Relaxed structures from a DFT study of Al on As's site in AlAs (F-43m)

They can include metastable forms and reference structures, such as a clean host or a free molecule. Learned potentials proposed many of the starting structures, and made any amorphous part.

A periodic cell (129 Al and 127 As atoms, net moment 2 μB), relaxed in DD-r2SCAN (12.1% exact exchange):
256
Lattice="-11.3351 11.3351 11.3351 11.3351 -11.3351 11.3351 11.3351 11.3351 -11.3351" pbc="T T T"
Al 8.499 11.335 -8.499
As 7.083 7.086 -7.085
As 9.916 9.918 -7.084
As 7.083 12.753 -7.083
Al 11.319 5.664 -5.656
Al 8.499 8.502 -5.666
As 7.081 4.255 -4.251
As 4.25 7.084 -4.25
As 9.907 7.085 -4.243
As 7.083 9.919 -4.249
Al 5.667 2.841 -2.835
Al 11.334 2.834 -2.832
Al 2.834 5.668 -2.833
Al 8.496 5.67 -2.829
Al 14.168 5.668 -2.841
Al 5.667 8.501 -2.833
Al 11.338 8.502 -2.841
Al 2.833 11.328 -2.835
Al 8.502 11.334 -2.833
Al 5.667 14.154 -2.842
As 1.416 1.418 -1.414
As 7.09 1.431 -1.423
As 12.757 1.42 -1.418
As 18.418 1.42 -1.42
As 4.249 4.252 -1.415
As 9.92 4.256 -1.418
As 15.587 4.253 -1.423
As 1.419 7.083 -1.413
As 7.081 7.086 -1.413
As 12.753 7.086 -1.423
As 4.251 9.917 -1.415
As 9.921 9.917 -1.42
As 7.085 12.751 -1.414
As 4.232 15.562 -1.428
Al 5.685 0.021 0.006
Al 11.343 0.007 0
Al 17.002 0.002 -0.001
Al 2.833 2.837 0.002
Al 8.508 2.843 0
Al 14.173 2.838 -0.003
Al 5.666 5.668 0.003
Al 11.339 5.672 -0.003
Al 2.834 8.501 0.003
Al 8.503 8.502 -0.001
Al 5.667 11.332 0.002
Al 2.815 14.148 0.006
As 1.4 -1.4 1.442
As 12.754 -1.414 1.418
As 18.418 -1.415 1.417
As 7.17 -1.33 1.403
As 4.253 1.423 1.418
As 15.586 1.419 1.416
As 9.952 1.452 1.413
As 1.414 4.252 1.417
As 7.086 4.254 1.418
As 12.765 4.264 1.413
As 4.25 7.084 1.419
As 9.92 7.086 1.416
As 1.414 9.915 1.418
As 7.086 9.917 1.417
As 4.247 12.746 1.418
As 1.33 15.499 1.404
Al 4.249 18.418 1.508
Al 11.338 -2.828 2.837
Al 17.002 -2.833 2.833
Al 5.768 -2.73 2.81
Al 2.85 0.006 2.846
Al 14.171 0.003 2.834
Al 8.552 0.052 2.843
Al -0.001 2.835 2.836
Al 5.672 2.838 2.837
Al 17.002 2.835 2.834
Al 11.356 2.856 2.836
Al -2.836 5.667 2.834
Al 2.833 5.667 2.833
Al 8.504 5.67 2.834
Al 14.174 5.674 2.835
Al -0.004 8.499 2.834
Al 5.667 8.502 2.833
Al 11.336 8.502 2.834
Al 2.828 11.331 2.837
Al 8.501 11.333 2.836
Al -0.052 14.117 2.843
Al 5.65 14.163 2.846
Al 2.732 16.899 2.812
Al -2.838 16.997 2.837
Al -0.006 19.819 2.846
As 15.585 -1.418 4.249
As 1.418 7.085 4.249
As 7.083 7.084 4.249
As 12.752 -4.252 4.25
As 7.1 -4.23 4.258
As 4.27 -1.399 4.26
As 9.927 -1.409 4.256
As 1.416 1.419 4.251
As 7.092 1.427 4.256
As 12.756 1.421 4.252
As -1.419 4.251 4.252
As 4.249 4.252 4.251
As 9.922 4.256 4.252
As 15.587 4.252 4.253
As -4.253 7.083 4.252
As 12.753 7.086 4.253
As -1.422 9.913 4.252
As 4.251 9.917 4.251
As 9.919 9.917 4.252
As 1.408 12.742 4.256
As 7.084 12.75 4.251
As -1.427 15.578 4.256
As 4.23 15.567 4.261
As 1.399 18.398 4.259
Al 2.842 -2.843 5.644
Al 11.336 -5.668 5.669
Al 17.001 -5.665 5.666
Al 8.515 -2.83 5.678
Al 14.169 -2.836 5.666
Al 0.002 -0.002 5.666
Al 5.67 0.015 5.679
Al 11.342 0.003 5.671
Al 17.003 -0.004 5.664
Al -2.834 2.833 5.669
Al 2.833 2.836 5.669
Al 8.504 2.841 5.672
Al 14.171 2.835 5.669
Al -5.666 5.665 5.669
Al 0.003 5.667 5.664
Al 5.665 5.668 5.666
Al 11.336 5.67 5.669
Al -2.835 8.499 5.669
Al 2.835 8.5 5.666
Al 8.497 8.502 5.665
Al -5.671 11.334 5.669
Al -0.004 11.327 5.672
Al 5.668 11.333 5.669
Al -2.842 14.166 5.672
Al 2.83 14.153 5.68
As 12.752 -7.085 7.086
As 4.25 -4.251 7.077
As 9.927 -4.252 7.092
As 1.423 -1.424 7.071
As 7.087 -1.413 7.085
As 12.754 -1.421 7.084
As -1.416 1.416 7.084
As 4.249 1.427 7.092
As 9.918 1.417 7.085
As 15.583 1.408 7.08
As 12.75 4.249 7.086
As -4.251 4.25 7.089
As 1.416 4.252 7.086
As 7.08 4.253 7.085
As -7.085 7.084 7.084
As -1.409 7.086 7.08
As 4.25 7.084 7.085
As 9.91 7.083 7.08
As -4.25 9.92 7.085
As 1.42 9.915 7.085
As 7.084 9.917 7.086
As 4.251 12.741 7.093
As -1.418 12.752 7.085
As 1.413 15.582 7.085
Al 11.333 -8.5 8.502
Al 8.497 -5.668 8.494
Al 5.667 -2.834 8.494
Al 11.339 -2.836 8.506
Al 2.832 -0.003 8.494
Al 8.501 0 8.502
Al 0 2.832 8.502
Al 5.665 2.839 8.506
Al 11.332 2.831 8.503
Al -2.819 5.667 8.493
Al 2.834 5.668 8.503
Al 8.494 5.667 8.5
Al 14.168 5.668 8.495
Al -5.668 8.501 8.494
Al 0.007 8.501 8.5
Al 5.666 8.501 8.503
Al 11.32 8.502 8.493
Al -2.832 11.338 8.503
Al 2.835 11.33 8.506
Al 8.5 11.337 8.502
Al 5.668 14.172 8.494
As 9.914 -7.083 9.915
As 7.082 -4.252 9.912
As 4.248 -1.419 9.912
As 9.915 -1.422 9.917
As 1.418 1.414 9.916
As 7.079 1.414 9.917
As 12.745 1.404 9.912
As -1.416 4.25 9.922
As 9.905 4.245 9.912
As 4.249 4.254 9.922
As -4.228 7.102 9.907
As 1.418 7.084 9.92
As 7.082 7.085 9.92
As 12.729 7.067 9.908
As -7.066 9.943 9.906
As -1.404 9.924 9.912
As 4.251 9.915 9.923
As 9.917 9.919 9.922
Al 11.324 -11.324 11.338
Al 8.496 -8.497 11.333
Al 5.666 -5.667 11.331
Al 11.332 -5.668 11.334
Al 2.834 -2.834 11.331
Al 8.497 -2.839 11.332
Al 0.004 -0.004 11.333
Al 5.662 -0.004 11.332
Al 11.328 -0.009 11.335
Al -2.823 2.823 11.338
Al 2.833 2.831 11.334
Al 8.492 2.827 11.335
Al -5.582 5.581 11.254
Al 11.315 5.65 11.341
Al 0.002 5.668 11.337
Al 5.666 5.668 11.338
Al -2.814 8.519 11.341
Al 2.834 8.501 11.338
Al 8.498 8.501 11.337
Al -8.587 8.59 11.254
As 4.25 -4.251 12.749
As 7.07 -1.43 12.748
As 9.883 1.382 12.748
As 9.91 -9.911 12.755
As 7.081 -7.082 12.752
As 9.915 -4.252 12.751
As 1.419 -1.419 12.752
As -1.41 1.409 12.755
As 4.249 1.414 12.751
As -4.235 4.234 12.777
As 1.417 4.248 12.752
As 7.081 4.248 12.753
As -1.411 7.088 12.753
As 4.25 7.084 12.754
As 9.912 7.081 12.753
Al 5.661 -2.84 14.17
Al 2.833 -0.001 14.169
Al 8.479 -0.022 14.171
Al 0.001 2.834 14.171
Al 5.665 2.831 14.169
Al -2.829 5.685 14.181
Al 2.833 5.667 14.168
As 4.249 -1.418 15.588
As 1.417 1.416 15.587
As 7.079 1.413 15.587
As -1.416 4.251 15.586
As 4.25 4.252 15.584
Al 2.831 -2.832 17.004
Al -0.001 0.001 17.004
Al -2.837 2.836 17.001
Al 2.832 2.838 16.999
Al -5.677 5.676 16.979
As 1.416 -1.416 18.425
As -1.419 1.418 18.419
As 4.252 1.426 18.414
As -4.258 4.258 18.406
Al 2.833 0.016 19.827

A periodic cell (129 Al and 127 As atoms, charge -1, net moment 1 μB), relaxed in DD-r2SCAN (12.1% exact exchange):
256
Lattice="-11.3351 11.3351 11.3351 11.3351 -11.3351 11.3351 11.3351 11.3351 -11.3351" pbc="T T T"
As 12.698 7.138 -7.108
As 7.138 12.698 -7.108
Al 9.918 9.918 -6.966
Al 11.316 5.701 -5.666
Al 16.99 5.675 -5.666
Al 14.135 8.52 -5.666
Al 5.7 11.316 -5.666
Al 8.519 14.135 -5.666
Al 5.674 16.991 -5.666
Al 8.457 8.459 -5.626
As 12.743 4.265 -4.258
As 15.571 7.092 -4.258
As 4.264 12.744 -4.258
As 7.092 15.571 -4.258
As 7.079 4.247 -4.24
As 9.898 7.048 -4.198
As 4.246 7.079 -4.24
As 7.046 9.899 -4.197
Al 5.667 2.83 -2.832
Al 11.336 2.842 -2.834
Al 17 2.835 -2.837
Al 8.503 5.643 -2.8
Al 2.83 5.667 -2.832
Al 14.163 5.672 -2.835
Al 5.642 8.503 -2.8
Al 11.332 8.503 -2.842
Al 2.841 11.337 -2.834
Al 8.503 11.333 -2.842
Al 5.672 14.164 -2.835
Al 2.835 17.001 -2.837
As 7.085 1.413 -1.414
As 12.753 1.419 -1.418
As 9.92 4.228 -1.39
As 4.25 4.251 -1.416
As 15.584 4.252 -1.419
As 1.413 7.085 -1.414
As 7.077 7.078 -1.404
As 12.75 7.086 -1.412
As 4.227 9.921 -1.389
As 9.918 9.918 -1.415
As 1.419 12.753 -1.418
As 7.085 12.751 -1.412
As 4.251 15.584 -1.419
Al 5.665 0 -0.001
Al 11.338 0 0
Al 2.834 2.835 -0.002
Al 8.502 2.82 0.015
Al 14.175 2.831 0.003
Al -0.001 5.666 -0.001
Al 5.665 5.666 0.007
Al 11.34 5.664 0.003
Al 17.005 5.661 0.003
Al 2.819 8.502 0.015
Al 8.501 8.502 -0.002
Al 14.171 8.496 0.003
Al -0.001 11.338 0
Al 5.664 11.34 0.003
Al 2.831 14.175 0.003
Al 8.496 14.172 0.003
Al 5.661 17.005 0.003
As 7.079 -1.419 1.418
As 12.756 -1.415 1.418
As 4.251 1.418 1.415
As 9.92 1.405 1.427
As 15.593 1.414 1.417
As 7.085 4.247 1.421
As 12.756 4.246 1.421
As 18.422 4.242 1.417
As 1.417 4.252 1.415
As -1.42 7.08 1.418
As 4.247 7.086 1.421
As 9.919 7.083 1.417
As 1.405 9.921 1.428
As 7.083 9.92 1.417
As -1.415 12.756 1.418
As 4.246 12.757 1.421
As 1.413 15.594 1.417
As 4.242 18.423 1.417
Al 19.886 -0.051 2.71
Al -0.051 19.887 2.71
Al 5.655 -2.829 2.836
Al 11.338 -2.828 2.838
Al 2.822 0.015 2.842
Al 8.497 -0.006 2.838
Al 14.18 -0.005 2.836
Al 0.015 2.823 2.842
Al 5.666 2.834 2.834
Al 11.34 2.828 2.837
Al 17.033 2.803 2.848
Al -2.83 5.655 2.836
Al 2.834 5.666 2.834
Al 8.504 5.667 2.833
Al 14.179 5.656 2.837
Al -0.007 8.498 2.838
Al 5.666 8.504 2.833
Al 11.338 8.498 2.833
Al -2.828 11.339 2.838
Al 2.828 11.34 2.837
Al 8.498 11.338 2.833
Al -0.005 14.181 2.836
Al 5.656 14.18 2.837
Al 2.802 17.033 2.848
As 9.92 4.247 4.25
As 15.6 4.235 4.248
As 7.093 7.093 4.248
As 12.757 7.079 4.248
As 9.918 9.918 4.247
As 7.078 12.758 4.248
As 4.235 15.601 4.248
As 7.077 -4.246 4.251
As 12.756 -4.246 4.251
As 4.24 -1.413 4.252
As 9.918 -1.417 4.254
As 15.595 -1.421 4.252
As 7.08 1.412 4.251
As 12.758 1.413 4.251
As 1.462 1.462 4.271
As -1.414 4.24 4.252
As 4.272 4.273 4.25
As -4.247 7.077 4.251
As 1.411 7.08 4.251
As -1.418 9.918 4.254
As 4.246 9.92 4.25
As -4.246 12.756 4.251
As 1.412 12.759 4.252
As -1.421 15.596 4.252
Al 11.336 -5.662 5.663
Al 8.496 -2.83 5.666
Al 14.179 -2.834 5.671
Al 0.043 0.042 5.709
Al 5.657 0 5.671
Al 11.339 -0.003 5.667
Al 8.499 2.828 5.663
Al 14.18 2.827 5.669
Al 2.861 2.862 5.67
Al 0 5.657 5.671
Al 5.68 5.68 5.665
Al 11.338 5.664 5.666
Al -2.831 8.496 5.666
Al 2.828 8.5 5.663
Al 8.505 8.505 5.667
Al -5.663 11.336 5.663
Al -0.004 11.34 5.666
Al 5.663 11.339 5.666
Al 11.331 11.331 5.667
Al -2.835 14.179 5.671
Al 2.826 14.181 5.669
As 7.079 -7.079 7.08
As 9.918 -4.243 7.078
As 1.454 -1.397 7.137
As 7.079 -1.417 7.086
As 12.756 -1.416 7.086
As 4.254 1.422 7.095
As 9.917 1.409 7.078
As -1.398 1.454 7.137
As 7.085 4.247 7.078
As 12.756 4.245 7.08
As 1.421 4.255 7.095
As -7.08 7.079 7.08
As -1.418 7.079 7.086
As 4.247 7.086 7.078
As 9.921 7.083 7.08
As -4.243 9.919 7.078
As 1.408 9.917 7.078
As 7.082 9.921 7.08
As -1.417 12.757 7.086
As 4.245 12.757 7.08
Al 8.499 -5.658 8.49
Al 5.659 -2.836 8.501
Al 11.337 -2.831 8.501
Al 2.858 -0.002 8.535
Al 8.498 -0.002 8.501
Al 5.67 2.834 8.504
Al 11.337 2.824 8.491
Al -0.002 2.858 8.535
Al -2.836 5.659 8.501
Al 2.833 5.671 8.504
Al 8.501 5.661 8.491
Al -5.658 8.499 8.49
Al -0.003 8.499 8.501
Al 5.661 8.502 8.491
Al 11.335 8.501 8.5
Al -2.832 11.337 8.501
Al 2.823 11.337 8.49
Al 8.5 11.336 8.5
As 9.919 -7.068 9.898
As 7.081 -4.252 9.917
As 4.273 -1.419 9.946
As 9.918 -1.417 9.919
As 1.423 1.423 9.931
As 7.087 1.416 9.921
As 9.916 4.235 9.898
As -1.42 4.273 9.946
As 4.25 4.25 9.919
As -4.252 7.082 9.917
As 1.415 7.088 9.921
As 7.073 7.074 9.894
As 12.754 7.082 9.913
As -7.069 9.919 9.898
As -1.418 9.918 9.919
As 4.234 9.917 9.898
As 9.918 9.918 9.912
As 7.081 12.754 9.913
Al 8.507 -8.485 11.313
Al 8.501 -2.837 11.335
Al -0.001 0 11.333
Al 2.835 2.835 11.343
Al 8.501 2.836 11.335
Al 5.666 5.667 11.333
Al 11.328 5.652 11.313
Al -8.486 8.508 11.313
Al -2.838 8.502 11.335
Al 2.835 8.501 11.334
Al 8.487 8.487 11.31
Al 5.651 11.328 11.313
Al 5.681 -0.001 11.35
Al -0.002 5.682 11.35
As 9.94 -9.884 12.702
As 9.895 7.05 12.702
As -9.884 9.941 12.702
As 7.049 9.895 12.702
As 4.255 -4.255 12.756
As 1.417 -1.419 12.752
As 7.095 -1.42 12.763
As -1.419 1.418 12.752
As 4.254 1.415 12.757
As 7.083 4.25 12.75
As -4.256 4.255 12.756
As 1.415 4.254 12.756
As -1.42 7.096 12.762
As 4.249 7.083 12.75
Al 5.672 -2.839 14.172
Al 2.834 -0.003 14.168
Al -0.004 2.834 14.168
Al 5.666 2.835 14.17
Al -2.839 5.673 14.172
Al 2.834 5.667 14.169
Al 8.485 5.679 14.177
Al 5.678 8.486 14.177
As 4.254 -1.419 15.585
As 1.407 1.408 15.583
As 4.228 4.228 15.585
As -1.419 4.254 15.585
As 7.038 7.039 15.606
Al 2.837 -2.838 17.001
Al -2.838 2.837 17.001
Al 2.82 2.821 17
Al 5.639 5.639 17.005
As 1.418 -1.42 18.415
As -1.42 1.418 18.415
As 4.253 1.416 18.413
As 1.415 4.254 18.413
Al 2.839 0 19.826
Al -0.001 2.84 19.826
As 1.427 1.428 21.23
Al 0.013 0.014 22.645

The perfect supercell (128 Al and 128 As atoms), relaxed in r2SCAN:
256
Lattice="-11.3575 11.3575 11.3575 11.3575 -11.3575 11.3575 11.3575 11.3575 -11.3575" pbc="T T T"
Al 11.357 8.518 -8.518
Al 8.518 11.357 -8.518
As 7.098 7.098 -7.098
As 12.777 7.098 -7.098
As 9.937 9.938 -7.098
As 7.098 12.777 -7.098
Al 5.678 5.679 -5.679
Al 11.357 5.679 -5.679
Al 8.518 8.518 -5.678
Al 5.678 11.358 -5.679
As 7.098 4.259 -4.259
As 12.777 4.259 -4.259
As 4.258 7.098 -4.259
As 9.937 7.098 -4.259
As 7.098 9.938 -4.259
As 4.258 12.777 -4.259
Al 5.678 2.839 -2.839
Al 11.357 2.839 -2.839
Al 17.036 2.839 -2.839
Al 2.839 5.679 -2.839
Al 8.518 5.679 -2.839
Al 14.196 5.679 -2.839
Al 5.678 8.518 -2.839
Al 11.357 8.518 -2.839
Al 2.839 11.357 -2.839
Al 8.518 11.358 -2.839
Al 5.678 14.197 -2.839
Al 2.839 17.036 -2.839
As 1.419 1.42 -1.419
As 7.098 1.42 -1.419
As 12.777 1.42 -1.419
As 18.455 1.42 -1.419
As 4.259 4.259 -1.419
As 9.937 4.259 -1.419
As 15.616 4.259 -1.419
As 1.419 7.098 -1.419
As 7.098 7.098 -1.419
As 12.777 7.098 -1.419
As 4.258 9.938 -1.419
As 9.937 9.938 -1.419
As 1.419 12.777 -1.419
As 7.098 12.777 -1.419
As 4.258 15.617 -1.419
As 1.419 18.456 -1.419
Al -0.001 0 0
Al 5.678 0 0
Al 11.357 0 0
Al 17.036 0 0
Al 2.839 2.839 0
Al 8.518 2.839 0
Al 14.196 2.839 0
Al -0.001 5.679 0
Al 5.678 5.679 0
Al 11.357 5.679 0
Al 2.839 8.518 0
Al 8.518 8.518 0
Al -0.001 11.357 0
Al 5.678 11.358 0
Al 2.839 14.197 0
Al -0.001 17.036 0
As 1.419 -1.42 1.42
As 7.098 -1.42 1.42
As 12.777 -1.42 1.42
As 18.455 -1.42 1.42
As -1.42 1.42 1.42
As 4.258 1.42 1.42
As 9.937 1.42 1.42
As 15.616 1.42 1.42
As 1.419 4.259 1.42
As 7.098 4.259 1.42
As 12.777 4.259 1.42
As -1.42 7.098 1.42
As 4.259 7.098 1.42
As 9.937 7.098 1.42
As 1.419 9.938 1.42
As 7.098 9.938 1.42
As -1.42 12.777 1.42
As 4.258 12.777 1.42
As 1.419 15.617 1.42
As -1.42 18.456 1.42
Al 5.678 -2.839 2.84
Al 11.357 -2.839 2.84
Al 17.036 -2.839 2.84
Al 2.839 0 2.84
Al 8.518 0 2.84
Al 14.196 0 2.84
Al -0.001 2.839 2.84
Al 5.678 2.839 2.84
Al 11.357 2.839 2.84
Al 17.036 2.839 2.84
Al -2.84 5.679 2.84
Al 2.839 5.679 2.84
Al 8.518 5.679 2.84
Al 14.196 5.679 2.84
Al -0.001 8.518 2.84
Al 5.678 8.518 2.84
Al 11.357 8.518 2.84
Al -2.84 11.357 2.84
Al 2.839 11.357 2.84
Al 8.518 11.357 2.84
Al -0.001 14.197 2.84
Al 5.678 14.197 2.84
Al -2.84 17.036 2.84
Al 2.839 17.036 2.84
As 7.098 -4.259 4.259
As 12.777 -4.259 4.259
As 4.258 -1.42 4.259
As 9.937 -1.42 4.259
As 15.616 -1.42 4.259
As 1.419 1.42 4.259
As 7.098 1.42 4.259
As 12.777 1.42 4.259
As -1.42 4.259 4.259
As 4.258 4.259 4.259
As 9.937 4.259 4.259
As 15.616 4.259 4.259
As -4.26 7.098 4.259
As 1.419 7.098 4.259
As 7.098 7.098 4.259
As 12.777 7.098 4.259
As -1.42 9.938 4.259
As 4.258 9.938 4.259
As 9.937 9.938 4.259
As -4.26 12.777 4.259
As 1.419 12.777 4.259
As 7.098 12.777 4.259
As -1.42 15.617 4.259
As 4.258 15.617 4.259
Al 5.678 -5.679 5.679
Al 11.357 -5.679 5.679
Al 2.839 -2.839 5.679
Al 8.518 -2.839 5.679
Al 14.196 -2.839 5.679
Al -0.001 0 5.679
Al 5.678 0 5.679
Al 11.357 0 5.679
Al -2.84 2.839 5.679
Al 2.839 2.839 5.679
Al 8.518 2.839 5.679
Al 14.196 2.839 5.679
Al -5.679 5.679 5.679
Al -0.001 5.679 5.679
Al 5.678 5.679 5.679
Al 11.357 5.679 5.679
Al -2.84 8.518 5.679
Al 2.839 8.518 5.679
Al 8.518 8.518 5.679
Al -5.679 11.357 5.679
Al -0.001 11.357 5.679
Al 5.678 11.357 5.679
Al -2.84 14.197 5.679
Al 2.839 14.197 5.679
As 7.098 -7.098 7.099
As 12.777 -7.098 7.099
As 4.258 -4.259 7.099
As 9.937 -4.259 7.099
As 1.419 -1.42 7.099
As 7.098 -1.42 7.099
As 12.777 -1.42 7.099
As -1.42 1.42 7.099
As 4.258 1.42 7.099
As 9.937 1.42 7.099
As -4.26 4.259 7.099
As 1.419 4.259 7.099
As 7.098 4.259 7.099
As 12.777 4.259 7.099
As -7.099 7.098 7.099
As -1.42 7.098 7.099
As 4.259 7.098 7.099
As 9.937 7.098 7.099
As -4.26 9.938 7.099
As 1.419 9.938 7.099
As 7.098 9.938 7.099
As -7.099 12.777 7.099
As -1.42 12.777 7.099
As 4.258 12.777 7.099
Al 11.357 -8.518 8.518
Al 8.518 -5.679 8.518
Al 5.678 -2.839 8.518
Al 11.357 -2.839 8.518
Al 2.839 0 8.518
Al 8.518 0 8.518
Al -0.001 2.839 8.518
Al 5.678 2.839 8.518
Al 11.357 2.839 8.518
Al -2.84 5.679 8.518
Al 2.839 5.679 8.518
Al 8.518 5.679 8.518
Al -5.679 8.518 8.518
Al -0.001 8.518 8.518
Al 5.678 8.518 8.518
Al 11.357 8.518 8.518
Al -8.519 11.357 8.518
Al -2.84 11.357 8.518
Al 2.839 11.357 8.518
Al 8.518 11.358 8.518
As 9.937 -7.098 9.938
As 7.098 -4.259 9.938
As 4.258 -1.42 9.938
As 9.937 -1.42 9.938
As 1.419 1.42 9.938
As 7.098 1.42 9.938
As -1.42 4.259 9.938
As 4.258 4.259 9.938
As 9.937 4.259 9.938
As -4.26 7.098 9.938
As 1.419 7.098 9.938
As 7.098 7.098 9.938
As -7.099 9.938 9.938
As -1.42 9.938 9.938
As 4.258 9.938 9.938
As 9.937 9.938 9.938
Al 8.518 -8.518 11.358
Al 5.678 -5.679 11.358
Al 2.839 -2.839 11.358
Al 8.518 -2.839 11.358
Al -0.001 0 11.358
Al 5.678 0 11.358
Al -2.84 2.839 11.358
Al 2.839 2.839 11.358
Al 8.518 2.839 11.358
Al -5.679 5.679 11.358
Al -0.001 5.679 11.358
Al 5.678 5.679 11.358
Al -8.519 8.518 11.358
Al -2.84 8.518 11.358
Al 2.839 8.518 11.358
Al 8.518 8.518 11.358
As 7.098 -7.098 12.777
As 4.258 -4.259 12.777
As 1.419 -1.42 12.777
As 7.098 -1.42 12.777
As -1.42 1.42 12.777
As 4.258 1.42 12.777
As -4.26 4.259 12.777
As 1.419 4.259 12.777
As 7.098 4.259 12.777
As -7.099 7.098 12.777
As -1.42 7.098 12.777
As 4.258 7.098 12.777
Al 5.678 -2.839 14.197
Al 2.839 0 14.197
Al -0.001 2.839 14.197
Al 5.678 2.839 14.197
Al -2.84 5.679 14.197
Al 2.839 5.679 14.197
As 4.258 -1.42 15.617
As 1.419 1.42 15.617
As -1.42 4.259 15.617
As 4.258 4.259 15.617
Al 2.839 -2.839 17.036
Al -0.001 0 17.036
Al -2.84 2.839 17.036
Al 2.839 2.839 17.036
As 1.419 -1.42 18.456
As -1.42 1.42 18.456
